Relaxed surfaces of Na2SnP2O8 (P-3)

Miller indices refer to the conventional cell with roughly a = 5.0 Å, c = 8.2 Å. A slab's termination, or an adsorbate's site, needn't be the most stable one. Unless it was free, the lattice is the bulk crystal's, which may come from another functional.

A (0001) slab (4 Na, 16 O, 4 P and 2 Sn atoms), relaxed in r2SCAN:
26
Lattice="4.8727 0 0 -2.4363 4.2199 0 0 0 29.7338" pbc="T T F"
O 2.436 1.407 7.398
Na 0 2.813 7.753
P 2.436 1.407 8.897
O 1.63 0.188 9.429
O 3.895 1.318 9.429
O 1.784 2.714 9.429
Sn 0 0 10.653
O 0.651 1.505 11.875
O -1.458 2.903 11.875
O 0.807 4.031 11.875
P 0 2.813 12.395
Na 2.436 1.407 13.617
O 0 2.813 13.897
O 2.436 1.407 15.837
Na 0 2.813 16.117
P 2.436 1.407 17.339
O 1.629 0.189 17.859
O 3.895 1.316 17.859
O 1.785 2.715 17.859
Sn 0 0 19.081
O 0.653 1.506 20.305
O -1.459 2.902 20.305
O 0.806 4.032 20.305
P 0 2.813 20.837
Na 2.436 1.407 21.98
O 0 2.813 22.336
